Relaxed surfaces of Ta2O5 (Pbam)

Miller indices refer to the conventional cell with roughly a = 6.2 Å, b = 7.3 Å, c = 3.8 Å. A slab's termination, or an adsorbate's site, needn't be the most stable one. Unless it was free, the lattice is the bulk crystal's, which may come from another functional.

A (120) slab (80 O and 32 Ta atoms), relaxed in r2SCAN with the first 46 atoms held:
112
Lattice="7.5768 0 0 0 14.4214 0 0 0 27.523" pbc="T T F"
O 1.894 9.668 11.822
O 5.683 9.668 11.822
O 1.894 3.008 12.147
O 5.683 3.008 12.147
Ta 0 9.667 12.141
Ta 3.788 9.667 12.141
Ta 0 13.317 12.066
Ta 3.788 13.317 12.066
O 0 0.813 12.184
O 3.788 0.813 12.184
Ta 0 6.379 12.227
Ta 3.788 6.379 12.227
O 1.894 13.038 12.221
O 5.683 13.038 12.221
Ta 0 2.73 12.302
Ta 3.788 2.73 12.302
O 1.894 6.378 12.545
O 5.683 6.378 12.545
O 0 4.6 13.226
O 3.788 4.6 13.226
O 0 8.092 13.417
O 3.788 8.092 13.417
O 0 10.698 13.762
O 3.788 10.698 13.762
O 0 13.303 14.106
O 3.788 13.303 14.106
O 0 2.374 14.297
O 3.788 2.374 14.297
O 1.894 0.596 14.978
O 5.683 0.596 14.978
Ta 0 4.244 15.221
Ta 3.788 4.244 15.221
Ta 0 0.595 15.296
Ta 3.788 0.595 15.296
O 0 6.161 15.339
O 3.788 6.161 15.339
O 1.894 8.357 15.303
O 5.683 8.357 15.303
O 1.894 3.966 15.376
O 5.683 3.966 15.376
Ta 0 11.728 15.382
Ta 3.788 11.728 15.382
Ta 0 8.078 15.457
Ta 3.788 8.078 15.457
O 1.894 11.727 15.701
O 5.683 11.727 15.701
O 3.788 2.832 7.736
O 0 13.621 7.72
O 0 2.548 7.807
O 3.788 6.293 8.123
O 0 6.271 8.458
O 1.913 8.197 8.506
O 5.664 8.197 8.506
O 0 10.164 8.619
Ta 0 0.832 8.673
O 1.994 0.846 8.745
O 5.583 0.846 8.745
O 1.878 4.371 8.744
O 5.699 4.371 8.744
O 1.995 12.093 8.691
O 5.581 12.093 8.691
Ta 3.788 1.44 8.925
Ta 3.788 4.566 8.863
Ta 0 8.038 8.877
Ta 3.788 8.087 8.931
O 3.788 9.997 8.925
Ta 0 4.123 9.03
Ta 0 12.008 8.987
Ta 3.788 11.883 9.273
O 3.788 13.693 10.121
O 0 13.78 10.154
O 0 2.571 10.26
O 3.788 2.747 10.262
O 3.788 5.356 10.65
O 0 5.193 10.774
O 0 7.977 10.814
O 3.788 7.976 10.848
O 0 11.442 11.012
O 3.788 11.428 11.157
O 0 9.968 16.366
O 3.788 9.953 16.511
O 3.788 1.781 16.749
O 0 13.419 16.675
O 3.788 13.418 16.709
O 0 1.618 16.873
O 0 4.227 17.261
O 3.788 4.403 17.263
O 3.788 7.616 17.369
O 0 7.702 17.402
Ta 0 9.513 18.25
Ta 3.788 2.851 18.493
Ta 3.788 9.387 18.536
Ta 0 5.534 18.598
O 0 11.399 18.598
Ta 0 13.308 18.592
Ta 3.788 13.358 18.646
Ta 0 2.408 18.66
O 1.91 2.603 18.779
O 5.666 2.603 18.779
O 1.795 6.128 18.778
O 5.782 6.128 18.778
O 1.793 9.303 18.832
O 5.784 9.303 18.832
Ta 3.788 6.142 18.85
O 3.788 11.231 18.904
O 1.876 13.199 19.017
O 5.701 13.199 19.017
O 3.788 0.703 19.065
O 0 0.681 19.4
O 3.788 4.426 19.716
O 0 4.142 19.787
O 3.788 7.774 19.803
